Relaxed structures: P-31c Ti6O(0001) on F-43m AlSb(111)B

3 cells of Ti6O(0001) on 4 of AlSb(111)B, with [01-10] along [10-1]; the film is strained by −1.2% and −1.2% in the plane and +0.7% along its normal. The learned potential PET-MAD placed the film on the substrate, for up to three pairs of terminations. DFT then relaxed up to 6 Å on each side of the interface, with the rest of the substrate held and the rest of the film rigid, and the same atoms of each slab alone.

The interface (28 Al, 9 O, 28 Sb and 54 Ti atoms), relaxed in r2SCAN+rVV10:
119
Lattice="8.7189 0 0 4.3594 7.5508 0 0 0 51.84" pbc="T T F"
Sb 10.894 6.284 6.711
Al 10.907 4.047 8.412
Al 8.963 7.416 8.409
Al 12.833 7.406 8.397
Sb 2.177 1.253 8.932
Al 6.552 3.776 9.337
Sb 6.549 1.225 9.633
Sb 4.342 5.051 9.633
Sb 8.759 5.056 9.633
Al 2.178 1.259 11.897
Al 6.54 1.268 12.269
Al 4.369 5.029 12.27
Al 8.71 5.028 12.27
Sb 4.359 2.517 13.049
Sb 8.719 2.517 13.049
Sb 6.539 6.292 13.049
Sb 10.899 6.292 13.049
Al 4.359 2.517 15.719
Al 8.719 2.517 15.719
Al 6.539 6.292 15.719
Al 10.899 6.292 15.719
Sb 0 0 16.608
Sb 4.359 0 16.608
Sb 2.18 3.775 16.608
Sb 6.539 3.775 16.608
Al 0 0 19.278
Al 4.359 0 19.278
Al 2.18 3.775 19.278
Al 6.539 3.775 19.278
Sb 2.18 1.258 20.168
Sb 6.539 1.258 20.168
Sb 4.359 5.034 20.168
Sb 8.719 5.034 20.168
Al 2.18 1.258 22.837
Al 6.539 1.258 22.837
Al 4.359 5.034 22.837
Al 8.719 5.034 22.837
Sb 4.359 2.517 23.727
Sb 8.719 2.517 23.727
Sb 6.539 6.292 23.727
Sb 10.899 6.292 23.727
Al 4.265 2.461 26.364
Al 8.794 2.473 26.363
Al 6.54 6.379 26.363
Al 10.901 6.291 26.529
Sb 6.528 3.769 26.841
Sb 0.053 0.03 27.425
Sb 4.311 0.021 27.422
Sb 2.174 3.718 27.424
Al 6.535 3.78 29.391
Al 0.584 0.332 30.138
Al 3.796 0.322 30.142
Al 2.175 3.109 30.14
Sb 6.545 1.282 30.283
Sb 4.377 5.032 30.291
Sb 8.698 5.02 30.299
Ti 10.871 6.327 32.09
Ti 2.175 1.263 32.222
Ti 6.54 3.791 32.243
Ti 4.968 1.238 32.557
Ti 8.098 1.243 32.556
Ti 3.543 3.702 32.562
Ti 9.52 3.689 32.57
Ti 5.11 6.392 32.568
Ti 7.946 6.396 32.562
Ti 6.539 0.385 34.635
Ti 3.553 5.473 34.644
Ti 9.513 5.477 34.637
Ti 5.14 2.961 34.679
Ti 7.934 2.958 34.696
Ti 6.539 5.419 34.695
Ti 0.783 0.447 34.758
Ti 3.57 0.439 34.76
Ti 2.182 2.873 34.759
O 6.53 2.053 35.932
O 10.891 4.584 35.935
O 6.532 7.058 35.974
Ti 2.159 1.203 37.2
Ti 5.094 1.235 37.183
Ti 7.968 1.239 37.184
Ti 6.517 3.721 37.191
Ti 9.456 3.748 37.186
Ti 3.609 3.756 37.189
Ti 5.088 6.249 37.204
Ti 7.973 6.255 37.206
Ti 10.879 6.253 37.173
Ti 0.7 0.381 39.442
Ti 3.627 0.411 39.445
Ti 6.546 0.38 39.445
Ti 2.186 2.897 39.445
Ti 5.059 2.898 39.442
Ti 7.987 2.928 39.445
Ti 3.627 5.445 39.445
Ti 6.546 5.414 39.445
Ti 9.419 5.415 39.442
O 3.624 2.07 40.688
O 7.983 4.586 40.688
O 12.343 7.103 40.688
Ti 2.182 1.235 41.908
Ti 5.063 1.237 41.913
Ti 7.982 1.221 41.91
Ti 3.623 3.738 41.91
Ti 6.542 3.752 41.908
Ti 9.422 3.754 41.913
Ti 5.063 6.271 41.913
Ti 7.982 6.255 41.91
Ti 10.901 6.269 41.908
Ti 0.759 0.374 44.149
Ti 3.584 0.369 44.149
Ti 6.532 0.437 44.147
Ti 5.119 2.891 44.149
Ti 7.943 2.886 44.149
Ti 2.172 2.954 44.147
Ti 3.584 5.403 44.149
Ti 9.478 5.408 44.149
Ti 6.532 5.471 44.147
O 6.53 2.07 45.163
O 10.89 4.587 45.163
O 6.53 7.104 45.163

The strained slab of P-31c Ti6O(0001) alone (9 O and 54 Ti atoms), relaxed in r2SCAN+rVV10:
63
Lattice="8.7189 0 0 4.3594 7.5508 0 0 0 25.92" pbc="T T F"
Ti 2.146 1.244 6.623
Ti 5.049 1.222 6.631
Ti 7.981 1.214 6.623
Ti 3.621 3.731 6.623
Ti 9.408 3.739 6.631
Ti 6.506 3.761 6.623
Ti 7.981 6.248 6.623
Ti 5.049 6.256 6.631
Ti 10.865 6.278 6.623
Ti 0.739 0.392 8.812
Ti 3.598 0.387 8.804
Ti 6.53 0.421 8.81
Ti 2.17 2.938 8.81
Ti 5.099 2.909 8.812
Ti 7.957 2.904 8.804
Ti 3.598 5.421 8.804
Ti 9.458 5.425 8.812
Ti 6.529 5.455 8.81
O 6.528 2.075 10.07
O 10.887 4.592 10.07
O 6.528 7.109 10.07
Ti 2.169 1.224 11.313
Ti 5.09 1.238 11.312
Ti 7.973 1.251 11.312
Ti 6.528 3.741 11.313
Ti 3.613 3.768 11.312
Ti 9.45 3.755 11.313
Ti 5.09 6.271 11.313
Ti 7.973 6.285 11.312
Ti 10.888 6.258 11.313
Ti 0.695 0.389 13.566
Ti 3.623 0.419 13.569
Ti 6.541 0.388 13.569
Ti 2.182 2.905 13.569
Ti 5.054 2.906 13.566
Ti 7.982 2.936 13.569
Ti 6.541 5.422 13.569
Ti 9.414 5.423 13.566
Ti 3.623 5.453 13.569
O 3.619 2.078 14.813
O 7.979 4.594 14.813
O 12.338 7.111 14.813
Ti 2.177 1.243 16.032
Ti 5.058 1.245 16.037
Ti 7.977 1.229 16.034
Ti 3.618 3.746 16.034
Ti 6.537 3.76 16.032
Ti 9.418 3.762 16.037
Ti 5.058 6.279 16.037
Ti 7.977 6.263 16.034
Ti 10.896 6.277 16.032
Ti 0.755 0.383 18.273
Ti 3.579 0.377 18.273
Ti 6.527 0.445 18.271
Ti 5.114 2.899 18.273
Ti 7.939 2.894 18.273
Ti 2.168 2.962 18.271
Ti 3.579 5.411 18.273
Ti 9.474 5.416 18.273
Ti 6.527 5.479 18.271
O 6.525 2.078 19.288
O 10.885 4.595 19.288
O 6.525 7.112 19.288

The interface (28 Al, 9 O, 28 Sb and 54 Ti atoms), relaxed in r2SCAN+rVV10:
119
Lattice="8.7189 0 0 4.3594 7.5508 0 0 0 50.4" pbc="T T F"
Sb 4.366 0.295 6.796
Al 8.725 2.696 6.838
Sb 2.45 3.615 6.794
Sb 6.287 3.62 6.796
Al 6.704 6.192 6.835
Al 10.739 6.187 6.842
Sb 4.363 7.543 6.929
Al 4.37 0.004 9.482
Al 2.187 3.78 9.48
Al 6.548 3.781 9.48
Al 0.009 0.005 9.637
Sb 2.207 1.273 10.445
Sb 6.532 1.274 10.445
Sb 4.367 5.019 10.444
Sb 8.728 5.04 10.422
Al 2.18 1.258 13.099
Al 6.539 1.258 13.099
Al 4.359 5.034 13.099
Al 8.719 5.034 13.099
Sb 4.359 2.517 13.989
Sb 8.719 2.517 13.989
Sb 6.539 6.292 13.989
Sb 10.899 6.292 13.989
Al 4.359 2.517 16.659
Al 8.719 2.517 16.659
Al 6.539 6.292 16.659
Al 10.899 6.292 16.659
Sb 0 0 17.549
Sb 4.359 0 17.549
Sb 2.18 3.775 17.549
Sb 6.539 3.775 17.549
Al 0 0 20.218
Al 4.359 0 20.218
Al 2.18 3.775 20.218
Al 6.539 3.775 20.218
Sb 2.18 1.258 21.108
Sb 6.539 1.258 21.108
Sb 4.359 5.034 21.108
Sb 8.719 5.034 21.108
Al 2.18 1.258 23.778
Al 6.539 1.258 23.778
Al 4.359 5.034 23.778
Al 8.719 5.034 23.778
Sb 4.347 2.509 24.573
Sb 8.754 2.495 24.674
Sb 6.537 6.334 24.674
Sb 10.88 6.282 24.735
Sb 5.923 3.417 26.878
Al 6.315 6.142 27.35
Al 8.481 2.395 27.35
Al 10.674 6.162 27.408
Sb 12.88 7.434 28.444
Sb 10.667 3.649 28.585
Sb 8.492 7.409 28.587
Al 4.613 2.661 28.991
Al 7.583 4.375 28.988
Ti 10.491 6.053 30.505
Ti 1.813 1.042 30.754
Ti 7.51 1.092 30.927
Ti 4.7 5.952 30.922
Ti 4.718 0.987 31.108
Ti 6.152 3.546 31.123
Ti 3.216 3.588 31.107
Ti 9.01 3.597 31.093
Ti 7.62 5.998 31.093
Ti 9.064 1.813 33.133
Ti 6.107 6.933 33.134
Ti 11.925 6.881 33.056
Ti 3.203 1.844 33.194
Ti 10.47 4.445 33.207
Ti 9.088 6.834 33.206
Ti 6.129 1.877 33.272
Ti 4.696 4.362 33.269
Ti 7.573 4.364 33.316
O 0.283 0.159 34.391
O 4.638 2.674 34.477
O 9.024 5.206 34.482
Ti 1.73 0.985 35.671
Ti 4.641 1.014 35.709
Ti 7.591 1.002 35.663
Ti 3.208 3.513 35.711
Ti 6.091 3.505 35.724
Ti 9.021 3.533 35.705
Ti 7.577 6.047 35.707
Ti 10.476 6.037 35.691
Ti 4.656 6.064 35.661
Ti 3.187 1.858 37.949
Ti 7.547 4.375 37.949
Ti 11.906 6.892 37.949
Ti 6.115 1.828 37.952
Ti 9.033 1.859 37.953
Ti 10.474 4.345 37.952
Ti 4.674 4.376 37.953
Ti 6.115 6.862 37.952
Ti 9.033 6.893 37.953
O 6.111 0.17 39.196
O 1.752 2.687 39.196
O 6.111 5.204 39.196
Ti 1.75 1.018 40.417
Ti 4.669 1.004 40.416
Ti 7.55 1.002 40.42
Ti 3.191 3.519 40.42
Ti 6.11 3.535 40.417
Ti 9.029 3.521 40.416
Ti 4.67 6.038 40.416
Ti 7.55 6.036 40.42
Ti 10.469 6.052 40.417
Ti 9.019 1.802 42.654
Ti 3.247 1.865 42.656
Ti 6.071 1.87 42.657
Ti 4.66 4.319 42.654
Ti 7.606 4.382 42.656
Ti 10.431 4.387 42.657
Ti 9.019 6.836 42.654
Ti 6.071 6.904 42.657
Ti 11.966 6.899 42.656
O 0.299 0.169 43.671
O 4.658 2.686 43.671
O 9.018 5.203 43.671
